Relaxed structures: Fm-3m ZrO2(111) on R-3m Bi2Se3(0001)

4 cells of ZrO2(111) on 3 of Bi2Se3(0001), with [1-10] along [10-10]; the film is strained by +0.0% and +0.0% in the plane and +0.2% along its normal. The learned potential PET-MAD placed the film on the substrate, for up to three pairs of terminations. DFT then relaxed up to 6 Å on each side of the interface, with the rest of the substrate held and the rest of the film rigid, and the same atoms of each slab alone.

The interface (18 Bi, 56 O, 27 Se and 28 Zr atoms), relaxed in r2SCAN+rVV10:
129
Lattice="0 7.1838 0 -6.2213 -3.5919 0 0 0 61.44" pbc="T T F"
Se -6.213 -3.585 6.572
Se -4.139 0.007 6.572
Se -2.066 3.599 6.572
Bi -4.141 -2.388 8.111
Bi -6.215 1.204 8.111
Bi -2.067 1.204 8.111
Se -6.216 -1.194 10.047
Se -2.069 -1.194 10.047
Se -4.143 2.398 10.047
Bi -4.148 0 11.966
Bi 0 0 11.966
Bi -2.074 3.592 11.966
Se -4.148 -2.395 13.525
Se -2.074 1.197 13.525
Se 0 4.789 13.525
Se -2.074 -1.197 16.271
Se -4.148 2.395 16.271
Se 0 2.395 16.271
Bi -4.148 0 17.83
Bi 0 0 17.83
Bi -2.074 3.592 17.83
Se -4.148 -2.395 19.766
Se -2.074 1.197 19.766
Se 0 4.789 19.766
Bi -2.074 -1.197 21.701
Bi -4.148 2.395 21.701
Bi 0 2.395 21.701
Se -4.148 0 23.26
Se 0 0 23.26
Se -2.074 3.592 23.26
Se -4.148 -2.395 26.006
Se -2.074 1.197 26.006
Se 0 4.789 26.006
Bi -2.074 -1.197 27.565
Bi -4.148 2.395 27.565
Bi 0 2.395 27.565
Se -4.128 -0.003 29.485
Se -0.01 0.022 29.494
Se -2.085 3.574 29.497
Bi -6.221 1.201 31.412
Bi -2.07 1.207 31.42
Bi -4.148 4.782 31.419
Se -6.22 -1.168 32.951
Se -4.175 2.402 32.977
Se -2.047 5.953 32.96
O -5.753 1.195 35.742
O -2.535 3.043 35.738
O -5.787 -2.249 35.853
O -2.694 -0.425 35.884
Zr -4.729 -0.471 36.557
Zr -1.625 1.323 36.561
Zr -4.74 3.099 36.616
Zr -1.587 4.835 36.589
O -3.647 4.792 37.271
O -0.515 6.607 37.273
O -3.733 1.395 37.351
O -0.596 3.142 37.394
O -4.667 -0.536 38.682
O -1.601 1.236 38.687
O -4.755 3.145 38.792
O -1.644 4.946 38.76
Zr -3.679 1.289 39.478
Zr -0.569 3.086 39.495
Zr -3.683 4.898 39.46
Zr -0.584 6.688 39.463
O -5.781 -2.251 40.225
O -2.665 -0.468 40.242
O -5.747 1.26 40.184
O -2.621 3.067 40.183
O -3.687 1.302 41.684
O -0.576 3.098 41.684
O -3.687 4.894 41.684
O -0.576 6.69 41.684
Zr -5.761 -2.289 42.419
Zr -2.65 -0.493 42.419
Zr -5.761 1.302 42.419
Zr -2.65 3.098 42.419
O -4.724 -0.493 43.154
O -1.613 1.302 43.154
O -4.724 3.098 43.154
O -1.613 4.894 43.154
O -5.761 -2.289 44.623
O -2.65 -0.493 44.623
O -5.761 1.302 44.623
O -2.65 3.098 44.623
Zr -4.724 -0.493 45.357
Zr -1.613 1.302 45.357
Zr -4.724 3.098 45.357
Zr -1.613 4.894 45.357
O -3.687 1.302 46.092
O -0.576 3.098 46.092
O -3.687 4.894 46.092
O -0.576 6.69 46.092
O -4.724 -0.493 47.561
O -1.613 1.302 47.561
O -4.724 3.098 47.561
O -1.613 4.894 47.561
Zr -3.687 1.302 48.296
Zr -0.576 3.098 48.296
Zr -3.687 4.894 48.296
Zr -0.576 6.69 48.296
O -5.761 -2.289 49.03
O -2.65 -0.493 49.03
O -5.761 1.302 49.03
O -2.65 3.098 49.03
O -3.687 1.301 50.499
O -0.576 3.097 50.499
O -3.687 4.893 50.499
O -0.576 6.689 50.499
Zr -5.765 -2.29 51.228
Zr -2.654 -0.494 51.228
Zr -5.765 1.302 51.228
Zr -2.654 3.098 51.228
O -4.724 -0.495 51.974
O -1.613 1.301 51.974
O -4.724 3.097 51.974
O -1.613 4.893 51.974
O -5.76 -2.291 53.382
O -2.65 -0.495 53.382
O -5.76 1.301 53.382
O -2.65 3.097 53.382
Zr -4.727 -0.501 54.122
Zr -1.617 1.295 54.122
Zr -4.727 3.091 54.122
Zr -1.617 4.887 54.122
O -3.685 1.303 54.916
O -0.574 3.099 54.916
O -3.685 4.895 54.916
O -0.574 6.691 54.916

The strained slab of Fm-3m ZrO2(111) alone (56 O and 28 Zr atoms), relaxed in r2SCAN+rVV10:
84
Lattice="0 7.1838 0 -6.2213 -3.5919 0 0 0 33.6" pbc="T T F"
O -5.738 1.225 7.229
O -2.591 3.042 7.227
O -5.792 -2.231 7.303
O -2.675 -0.451 7.323
Zr -4.736 -0.473 8.029
Zr -1.619 1.329 8.03
Zr -4.716 3.087 8.098
Zr -1.599 4.872 8.081
O -3.722 1.368 8.83
O -3.656 4.816 8.76
O -0.523 6.626 8.758
O -0.604 3.146 8.851
O -4.686 -0.531 10.166
O -1.597 1.251 10.168
O -1.64 4.946 10.237
O -4.747 3.139 10.259
Zr -3.688 4.903 10.944
Zr -0.58 6.697 10.942
Zr -3.679 1.292 10.959
Zr -0.57 3.092 10.965
O -5.778 -2.255 11.703
O -2.665 -0.467 11.714
O -5.748 1.27 11.665
O -2.627 3.074 11.664
O -3.688 1.307 13.162
O -0.577 3.103 13.162
O -3.688 4.899 13.162
O -0.577 6.694 13.162
Zr -5.762 -2.285 13.896
Zr -2.651 -0.489 13.896
Zr -5.762 1.307 13.896
Zr -2.651 3.102 13.896
O -4.725 -0.489 14.631
O -1.614 1.307 14.631
O -4.725 3.102 14.631
O -1.614 4.899 14.631
O -5.762 -2.285 16.1
O -2.651 -0.489 16.1
O -5.762 1.307 16.1
O -2.651 3.102 16.1
Zr -4.725 -0.489 16.835
Zr -1.614 1.307 16.835
Zr -4.725 3.102 16.835
Zr -1.614 4.899 16.835
O -3.688 1.307 17.569
O -0.577 3.103 17.569
O -3.688 4.899 17.569
O -0.577 6.694 17.569
O -4.725 -0.489 19.039
O -1.614 1.307 19.039
O -4.725 3.102 19.039
O -1.614 4.899 19.039
Zr -3.688 1.307 19.773
Zr -0.577 3.103 19.773
Zr -3.688 4.899 19.773
Zr -0.577 6.694 19.773
O -5.762 -2.285 20.508
O -2.651 -0.489 20.508
O -5.762 1.307 20.508
O -2.651 3.102 20.508
O -3.688 1.305 21.977
O -0.577 3.101 21.977
O -3.688 4.897 21.977
O -0.577 6.693 21.977
Zr -5.766 -2.286 22.706
Zr -2.655 -0.49 22.706
Zr -5.766 1.306 22.706
Zr -2.655 3.102 22.706
O -4.725 -0.491 23.452
O -1.615 1.305 23.452
O -4.725 3.101 23.452
O -1.615 4.897 23.452
O -5.761 -2.286 24.859
O -2.651 -0.49 24.859
O -5.761 1.305 24.859
O -2.651 3.101 24.859
Zr -4.728 -0.497 25.599
Zr -1.618 1.299 25.599
Zr -4.728 3.095 25.599
Zr -1.618 4.891 25.599
O -3.686 1.307 26.394
O -0.575 3.103 26.394
O -3.686 4.899 26.394
O -0.575 6.695 26.394
